Relaxed structures from a DFT study of a single Cu adatom on W(110) with Al in a quarter of its top layer

They can include metastable forms and reference structures, such as a clean host or a free molecule. Learned potentials proposed many of the starting structures, and made any amorphous part.

A clean slab (Al4W60), relaxed in r2SCAN+rVV10 with the first 32 atoms held:
64
Lattice="10.9521 0 0 -3.6507 10.3257 0 0 0 22.2" pbc="T T F"
W 0 0 2
W 2.738 0 2
W 5.476 0 2
W 8.214 0 2
W -0.913 2.581 2
W 1.825 2.581 2
W 4.563 2.581 2
W 7.301 2.581 2
W -1.825 5.163 2
W 0.913 5.163 2
W 3.651 5.163 2
W 6.389 5.163 2
W -2.738 7.744 2
W 0 7.744 2
W 2.738 7.744 2
W 5.476 7.744 2
W 0.913 1.291 4.236
W 3.651 1.291 4.236
W 6.389 1.291 4.236
W 9.127 1.291 4.236
W 0 3.872 4.236
W 2.738 3.872 4.236
W 5.476 3.872 4.236
W 8.214 3.872 4.236
W -0.913 6.454 4.236
W 1.825 6.454 4.236
W 4.563 6.454 4.236
W 7.301 6.454 4.236
W -1.825 9.035 4.236
W 0.913 9.035 4.236
W 3.651 9.035 4.236
W 6.389 9.035 4.236
W 2.692 0.033 6.495
W 8.168 0.033 6.495
W -0.867 2.549 6.495
W 4.609 2.549 6.495
W 1.833 2.593 6.461
W 7.31 2.593 6.461
W 0.867 5.195 6.495
W 3.642 5.151 6.461
W 6.343 5.195 6.495
W 9.119 5.151 6.461
W -2.692 7.712 6.495
W 2.784 7.712 6.495
W 0.008 7.756 6.461
W 5.484 7.756 6.461
W 1.817 10.314 6.461
W 7.293 10.314 6.461
W 3.651 1.291 8.615
W 9.127 1.291 8.615
W 0 3.872 8.615
W 2.738 3.872 8.584
W 5.476 3.872 8.615
W 8.214 3.872 8.584
W 1.825 6.454 8.615
W 7.301 6.454 8.615
W -1.825 9.035 8.615
W 0.913 9.035 8.584
W 3.651 9.035 8.615
W 6.389 9.035 8.584
Al 0.913 1.291 8.836
Al 6.389 1.291 8.836
Al -0.913 6.454 8.836
Al 4.563 6.454 8.836

A clean slab (Al4W60), relaxed in PBEsol with the first 32 atoms held:
64
Lattice="10.9275 0 0 -3.6425 10.3025 0 0 0 22.1501" pbc="T T F"
W 0 0 1.995
W 2.732 0 1.995
W 5.464 0 1.995
W 8.196 0 1.995
W -0.911 2.576 1.995
W 1.821 2.576 1.995
W 4.553 2.576 1.995
W 7.285 2.576 1.995
W -1.821 5.151 1.995
W 0.911 5.151 1.995
W 3.642 5.151 1.995
W 6.374 5.151 1.995
W -2.732 7.727 1.995
W 0 7.727 1.995
W 2.732 7.727 1.995
W 5.464 7.727 1.995
W 0.911 1.288 4.226
W 3.643 1.288 4.226
W 6.374 1.288 4.226
W 9.106 1.288 4.226
W 0 3.863 4.226
W 2.732 3.863 4.226
W 5.464 3.863 4.226
W 8.196 3.863 4.226
W -0.911 6.439 4.226
W 1.821 6.439 4.226
W 4.553 6.439 4.226
W 7.285 6.439 4.226
W -1.821 9.015 4.226
W 0.911 9.015 4.226
W 3.643 9.015 4.226
W 6.374 9.015 4.226
W 1.829 2.586 6.445
W 7.292 2.586 6.445
W 3.635 5.141 6.445
W 9.099 5.141 6.445
W 0.008 7.737 6.445
W 5.471 7.737 6.445
W 1.814 10.292 6.445
W 7.277 10.292 6.445
W 2.687 0.032 6.472
W 8.151 0.032 6.472
W -0.866 2.544 6.472
W 4.598 2.544 6.472
W 0.866 5.183 6.472
W 6.33 5.183 6.472
W -2.687 7.695 6.472
W 2.776 7.695 6.472
W 3.643 1.288 8.583
W 9.106 1.288 8.583
W 0 3.863 8.583
W 2.732 3.863 8.561
W 5.464 3.863 8.583
W 8.196 3.863 8.561
W 1.821 6.439 8.583
W 7.285 6.439 8.583
W -1.821 9.015 8.583
W 0.911 9.015 8.561
W 3.643 9.015 8.583
W 6.374 9.015 8.561
Al 0.911 1.288 8.83
Al 6.374 1.288 8.83
Al -0.911 6.439 8.83
Al 4.553 6.439 8.83

A clean slab (Al4W60), relaxed in RPBE with the first 32 atoms held:
64
Lattice="11.0765 0 0 -3.6922 10.443 0 0 0 22.4522" pbc="T T F"
W 0 0 2.023
W 2.769 0 2.023
W 5.538 0 2.023
W 8.307 0 2.023
W -0.923 2.611 2.023
W 1.846 2.611 2.023
W 4.615 2.611 2.023
W 7.384 2.611 2.023
W -1.846 5.222 2.023
W 0.923 5.222 2.023
W 3.692 5.222 2.023
W 6.461 5.222 2.023
W -2.769 7.832 2.023
W 0 7.832 2.023
W 2.769 7.832 2.023
W 5.538 7.832 2.023
W 0.923 1.305 4.284
W 3.692 1.305 4.284
W 6.461 1.305 4.284
W 9.23 1.305 4.284
W 0 3.916 4.284
W 2.769 3.916 4.284
W 5.538 3.916 4.284
W 8.307 3.916 4.284
W -0.923 6.527 4.284
W 1.846 6.527 4.284
W 4.615 6.527 4.284
W 7.384 6.527 4.284
W -1.846 9.138 4.284
W 0.923 9.138 4.284
W 3.692 9.138 4.284
W 6.461 9.138 4.284
W 1.854 2.622 6.534
W 7.392 2.622 6.534
W 3.684 5.21 6.534
W 9.222 5.21 6.534
W 0.008 7.844 6.534
W 5.546 7.844 6.534
W 1.838 10.432 6.534
W 7.376 10.432 6.534
W 2.721 0.034 6.566
W 8.26 0.034 6.566
W -0.875 2.577 6.566
W 4.663 2.577 6.566
W 0.875 5.255 6.566
W 6.414 5.255 6.566
W -2.721 7.799 6.566
W 2.817 7.799 6.566
W 3.692 1.305 8.705
W 9.23 1.305 8.705
W 0 3.916 8.705
W 2.769 3.916 8.674
W 5.538 3.916 8.705
W 8.307 3.916 8.674
W 1.846 6.527 8.705
W 7.384 6.527 8.705
W -1.846 9.138 8.705
W 0.923 9.138 8.674
W 3.692 9.138 8.705
W 6.461 9.138 8.674
Al 0.923 1.305 8.952
Al 6.461 1.305 8.952
Al -0.923 6.527 8.952
Al 4.615 6.527 8.952
